Relaxed structures from a DFT study of the aqueous oxidation of the Si-Si bond of SiH2(SiH3)-SiH3 (a cluster model of silicon) by ClO⁻; 3 further explicit waters

They can include metastable forms and fragments. Learned potentials proposed many of the starting structures.

The reactants' complex (1 Cl, 14 H, 4 O and 3 Si atoms, charge -1, singlet), relaxed in B3LYP-D4 in a continuum of water:
22
pbc="F F F"
Si 0.867 2.119 1.484
Si -1.095 1.415 0.417
Si -2.164 -0.275 1.636
O 0.661 -0.801 0.354
Cl 1.461 -1.725 1.535
O 0.627 -1.032 -3.424
O 2.397 -0.072 -1.476
O -0.582 -2.413 -1.305
H 2.031 2.111 0.56
H 0.727 3.517 1.988
H 1.185 1.267 2.658
H -0.828 0.988 -0.981
H -2.025 2.584 0.305
H -2.494 -1.448 0.784
H -3.452 0.216 2.208
H -1.333 -0.735 2.776
H 1.304 -0.608 -2.849
H 0.1 -1.554 -2.779
H 1.76 -0.321 -0.732
H 2.524 0.884 -1.386
H -1.531 -2.302 -1.152
H -0.137 -1.816 -0.623

The products' complex (1 Cl, 14 H, 4 O and 3 Si atoms, charge -1, singlet), relaxed in B3LYP-D4 in a continuum of water:
22
pbc="F F F"
Si -0.99 -0.458 2.507
Si 0.54 0.871 1.308
Si 2.665 -1.361 0.548
O 1.917 0.057 0.902
Cl -0.61 -1.691 -0.772
O -2.909 0.396 -1.03
O -1.384 2.054 -2.735
O 0.847 0.318 -2.662
H -0.526 -1.862 2.629
H -1.125 0.081 3.893
H -2.344 -0.433 1.898
H -0.074 1.477 0.103
H 0.985 1.997 2.178
H 4.053 -1.253 1.069
H 2.731 -1.577 -0.914
H 2.001 -2.506 1.211
H -2.208 -0.29 -0.903
H -3.052 0.762 -0.143
H -1.971 1.55 -2.129
H -0.562 1.517 -2.752
H 0.438 -0.346 -2.055
H 1.577 0.698 -2.149

An intermediate (1 Cl, 14 H, 4 O and 3 Si atoms, charge -1, singlet), relaxed in B3LYP-D4 in a continuum of water:
22
pbc="F F F"
Si 1.935 -1.806 0.471
Si -0.011 -1.198 1.658
Si -0.668 1.052 1.729
O -0.932 -1.57 -0.07
Cl -2.656 -1.583 -0.048
O -0.293 0.121 -2.027
O 1.882 1.676 -1.295
O -2.333 1.98 -2.233
H 2.992 -0.792 0.753
H 2.439 -3.099 1.024
H 1.876 -1.974 -1.007
H -0.918 -2.203 2.288
H 0.868 -1.002 2.935
H -1.282 1.397 3.046
H -1.615 1.518 0.678
H 0.552 1.907 1.608
H -0.521 -0.546 -1.317
H -0.108 -0.398 -2.824
H 1.772 1.857 -0.35
H 1.111 1.109 -1.532
H -1.615 1.306 -2.174
H -2.478 2.249 -1.314

A reactant or product on its own (8 H, 1 O and 3 Si atoms, singlet), relaxed in B3LYP-D4 in a continuum of water:
12
pbc="F F F"
Si 0.301 -2.15 0.516
O -0.363 -1.118 -0.578
Si -0.905 0.407 -0.908
Si 0.444 2.017 0.149
H 1.336 -1.443 1.309
H -0.752 -2.661 1.427
H 0.914 -3.275 -0.225
H -0.876 0.58 -2.382
H -2.313 0.529 -0.448
H 0.406 1.839 1.625
H -0.046 3.383 -0.178
H 1.854 1.894 -0.307
